Relaxed structures: Fm-3m PrH2(111) on P4/mmm FePt(001)

5 cells of PrH2(111) on 9 of FePt(001), with [10-1] along [110]; the film is strained by +2.3% and −1.6% in the plane and −0.1% along its normal. The learned potential PET-MAD placed the film on the substrate, for up to three pairs of terminations. DFT then relaxed up to 6 Å on each side of the interface, with the rest of the substrate held and the rest of the film rigid, and the same atoms of each slab alone.

The interface (36 Fe, 40 H, 20 Pr and 36 Pt atoms), relaxed in r2SCAN+rVV10:
132
Lattice="2.7272 2.7272 0 -13.636 10.9088 0 0 0 40.32" pbc="T T F"
Pt -1.364 1.364 7.053
Pt 1.364 1.364 7.053
Pt -4.091 4.091 7.053
Pt -1.364 4.091 7.053
Pt -6.818 6.818 7.053
Pt -4.091 6.818 7.053
Pt -9.545 9.545 7.053
Pt -6.818 9.545 7.053
Pt -9.545 12.272 7.053
Fe 0 0 8.908
Fe -2.727 2.727 8.908
Fe 0 2.727 8.908
Fe -5.454 5.454 8.908
Fe -2.727 5.454 8.908
Fe -8.182 8.182 8.908
Fe -5.454 8.182 8.908
Fe -10.909 10.909 8.908
Fe -8.182 10.909 8.908
Pt -1.364 1.364 10.763
Pt 1.364 1.364 10.763
Pt -4.091 4.091 10.763
Pt -1.364 4.091 10.763
Pt -6.818 6.818 10.763
Pt -4.091 6.818 10.763
Pt -9.545 9.545 10.763
Pt -6.818 9.545 10.763
Pt -9.545 12.272 10.763
Fe 0 0 12.617
Fe -2.727 2.727 12.617
Fe 0 2.727 12.617
Fe -5.454 5.454 12.617
Fe -2.727 5.454 12.617
Fe -8.182 8.182 12.617
Fe -5.454 8.182 12.617
Fe -10.909 10.909 12.617
Fe -8.182 10.909 12.617
Pt -1.364 1.364 14.472
Pt 1.364 1.364 14.472
Pt -4.091 4.091 14.472
Pt -1.364 4.091 14.472
Pt -6.818 6.818 14.472
Pt -4.091 6.818 14.472
Pt -9.545 9.545 14.472
Pt -6.818 9.545 14.472
Pt -9.545 12.272 14.472
Fe 0.054 2.69 16.281
Fe -2.763 2.774 16.287
Fe -2.815 5.508 16.349
Fe -8.132 8.19 16.293
Fe -10.934 10.904 16.332
Fe -8.23 10.98 16.314
Fe -10.871 13.583 16.326
Fe -5.479 5.42 16.372
Fe -5.378 8.117 16.354
Pt -1.349 1.365 18.049
Pt -6.792 9.585 18.031
Pt -1.364 4.095 18.056
Pt -4.11 4.048 18.244
Pt -9.539 9.571 18.162
Pt -12.269 12.245 18.24
Pt -9.582 12.261 18.25
Pt -6.794 6.807 18.267
Pt -4.132 6.766 18.347
Fe -0.006 2.815 19.788
Fe -8.077 8.368 19.899
Fe -2.54 2.642 20.008
Fe -2.651 5.226 20.042
Fe -5.624 8.49 20.033
Fe -10.976 10.749 20.037
Fe -8.087 10.923 20.001
Fe 2.528 2.845 20.107
Fe -5.554 5.147 20.135
H -2.193 3.913 21.347
H -6.701 8.518 21.517
H -10.676 9.703 21.509
H 2.12 2.711 21.851
H -5.647 4.915 21.892
Pr -0.195 2.174 22.581
Pr -4.08 3.315 22.637
Pr -5.083 7.028 22.628
Pr -9.021 8.05 22.572
Pr -10.003 11.992 22.605
H 0.303 4.406 23.384
H -7.342 6.547 23.412
H -8.466 10.272 23.392
H -12.248 11.485 23.418
H -3.515 5.45 23.464
H -0.234 2.177 25.006
H -4.07 3.26 25.047
H -5.153 7.086 25.019
H -8.99 8.143 25.011
H -10.073 11.984 25.016
Pr 0.276 4.388 25.793
Pr -3.544 5.461 25.827
Pr -7.359 6.563 25.809
Pr -8.472 10.353 25.791
Pr -12.273 11.459 25.811
H 1.886 2.76 26.622
H -1.92 3.851 26.631
H -5.751 4.94 26.635
H -6.84 8.761 26.624
H -10.669 9.831 26.626
H 0.264 4.374 28.172
H -3.554 5.465 28.172
H -7.373 6.555 28.172
H -8.463 10.374 28.172
H -12.281 11.464 28.172
Pr 1.874 2.763 29.022
Pr -1.944 3.854 29.022
Pr -5.762 4.945 29.022
Pr -6.853 8.763 29.022
Pr -10.671 9.854 29.022
H -0.329 2.24 29.895
H -4.147 3.331 29.895
H -5.238 7.149 29.895
H -9.056 8.24 29.895
H -10.147 12.058 29.895
H 1.861 2.766 31.473
H -1.957 3.857 31.473
H -5.775 4.948 31.473
H -6.866 8.766 31.473
H -10.684 9.857 31.473
Pr -0.336 2.242 32.237
Pr -4.154 3.333 32.237
Pr -5.245 7.151 32.237
Pr -9.063 8.242 32.237
Pr -10.154 12.06 32.237
H 0.188 4.446 33.172
H -3.63 5.537 33.172
H -7.448 6.628 33.172
H -8.539 10.446 33.172
H -12.357 11.537 33.172

The strained slab of Fm-3m PrH2(111) alone (40 H and 20 Pr atoms), relaxed in r2SCAN+rVV10:
60
Lattice="2.7272 2.7272 0 -13.636 10.9088 0 0 0 25.6" pbc="T T F"
H 2.093 2.794 7.17
H -1.725 3.885 7.17
H -5.543 4.976 7.17
H -6.634 8.794 7.17
H -10.452 9.885 7.169
Pr -0.104 2.264 8.112
Pr -3.922 3.355 8.112
Pr -5.013 7.173 8.112
Pr -8.831 8.264 8.112
Pr -9.922 12.082 8.112
H 0.417 4.471 8.796
H -3.401 5.561 8.796
H -7.219 6.652 8.796
H -8.31 10.47 8.796
H -12.128 11.561 8.796
H -0.122 2.285 10.411
H -3.94 3.375 10.411
H -5.031 7.194 10.411
H -8.849 8.284 10.411
H -9.94 12.102 10.411
Pr 0.399 4.491 11.216
Pr -3.419 5.582 11.216
Pr -7.237 6.673 11.216
Pr -8.328 10.491 11.216
Pr -12.146 11.582 11.216
H 2.018 2.873 12.049
H -1.8 3.964 12.049
H -5.618 5.055 12.049
H -6.709 8.873 12.049
H -10.527 9.964 12.049
H 0.395 4.496 13.592
H -3.423 5.587 13.592
H -7.242 6.678 13.592
H -8.332 10.496 13.592
H -12.15 11.587 13.592
Pr 2.006 2.885 14.442
Pr -1.813 3.976 14.442
Pr -5.631 5.067 14.442
Pr -6.721 8.885 14.442
Pr -10.54 9.976 14.442
H -0.198 2.363 15.315
H -4.016 3.453 15.315
H -5.107 7.271 15.315
H -8.925 8.362 15.315
H -10.016 12.18 15.315
H 1.992 2.889 16.893
H -1.826 3.979 16.893
H -5.644 5.07 16.893
H -6.735 8.888 16.893
H -10.553 9.979 16.893
Pr -0.205 2.364 17.657
Pr -4.023 3.455 17.657
Pr -5.114 7.273 17.657
Pr -8.932 8.364 17.657
Pr -10.023 12.182 17.657
H 0.319 4.569 18.591
H -3.499 5.66 18.591
H -7.317 6.751 18.591
H -8.408 10.569 18.591
H -12.226 11.66 18.591
